Relaxed surfaces of BaBi3 (C2/m)

Miller indices refer to the conventional cell with roughly a = 11.3 Å, b = 8.7 Å, c = 6.8 Å, beta = 112.3°. A slab's termination, or an adsorbate's site, needn't be the most stable one. Unless it was free, the lattice is the bulk crystal's, which may come from another functional.

A (001) slab (6 Ba and 18 Bi atoms), relaxed in r2SCAN:
24
Lattice="7.1233 0 0 -1.7434 6.9067 0 0 0 32.152" pbc="T T F"
Ba 1.09 4.7 8.204
Bi 4.477 2.061 8.295
Bi 1.55 1.235 8.533
Bi 4.562 5.102 8.533
Bi 5.043 1.62 11.22
Bi 0.832 2.542 11.189
Bi 3.119 5.478 11.189
Ba -0.538 5.968 11.816
Ba 3.186 3.067 14.129
Bi 6.468 0.511 14.616
Bi -0.447 3.548 14.774
Bi 1.83 6.472 14.774
Bi 2.85 0.98 17.378
Bi 5.127 3.903 17.378
Bi 7.079 0.034 17.536
Ba 1.494 4.385 18.023
Ba 5.218 1.484 20.336
Bi -0.363 5.831 20.932
Bi 1.562 1.973 20.963
Bi 3.849 4.91 20.963
Bi 0.119 2.35 23.619
Bi 3.13 6.216 23.619
Ba 3.59 2.752 23.948
Bi 0.203 5.391 23.857

A (111) slab (6 Ba and 18 Bi atoms), relaxed in r2SCAN with the first 8 atoms held:
24
Lattice="7.1233 0 0 3.3382 10.542 0 0 0 26.9109" pbc="T T F"
Bi 4.864 8.563 11.988
Bi 7.769 9.403 12.418
Bi 8.179 4.933 12.57
Ba 4.551 4.942 13.355
Ba 1.128 1.217 13.556
Bi 4.623 1.226 14.341
Bi 8.371 7.298 14.493
Bi 4.153 8.137 14.923
Bi 6.406 2.942 7.938
Bi 2.198 3.727 8.161
Bi 5.746 9.625 9.072
Ba 9.379 9.987 9.256
Ba 6.149 6.063 9.577
Bi 2.514 6.079 10.124
Bi 2.813 1.809 10.383
Bi 5.754 2.534 10.866
Bi 7.047 3.625 16.045
Bi 2.866 4.349 16.528
Bi 3.164 0.08 16.787
Ba 6.653 0.095 17.334
Ba 6.761 6.713 17.655
Bi 3.271 7.076 17.839
Bi 3.48 2.432 18.75
Bi 6.396 3.216 18.973

A (100) slab (6 Ba and 18 Bi atoms), relaxed in r2SCAN:
24
Lattice="6.7551 0 0 0 8.7547 0 0 0 30.958" pbc="T T F"
Bi 4.795 0 8.4
Bi 6.389 2.505 8.988
Bi 6.389 6.25 8.988
Ba 3.174 4.377 9.468
Ba 1.374 0 11.004
Bi 4.765 1.912 11.437
Bi 4.765 6.843 11.437
Bi 1.369 4.377 12.684
Bi 5.197 4.377 13.279
Bi 2 1.877 14.318
Bi 2 6.877 14.318
Ba 5.373 0 14.519
Ba 3.535 4.377 16.439
Bi 0.153 2.5 16.64
Bi 0.153 6.255 16.64
Bi 3.711 0 17.679
Bi 0.784 0 18.274
Bi 4.143 2.465 19.521
Bi 4.143 6.29 19.521
Ba 0.779 4.377 19.954
Ba 5.734 0 21.49
Bi 2.519 1.872 21.97
Bi 2.519 6.882 21.97
Bi 4.113 4.377 22.558
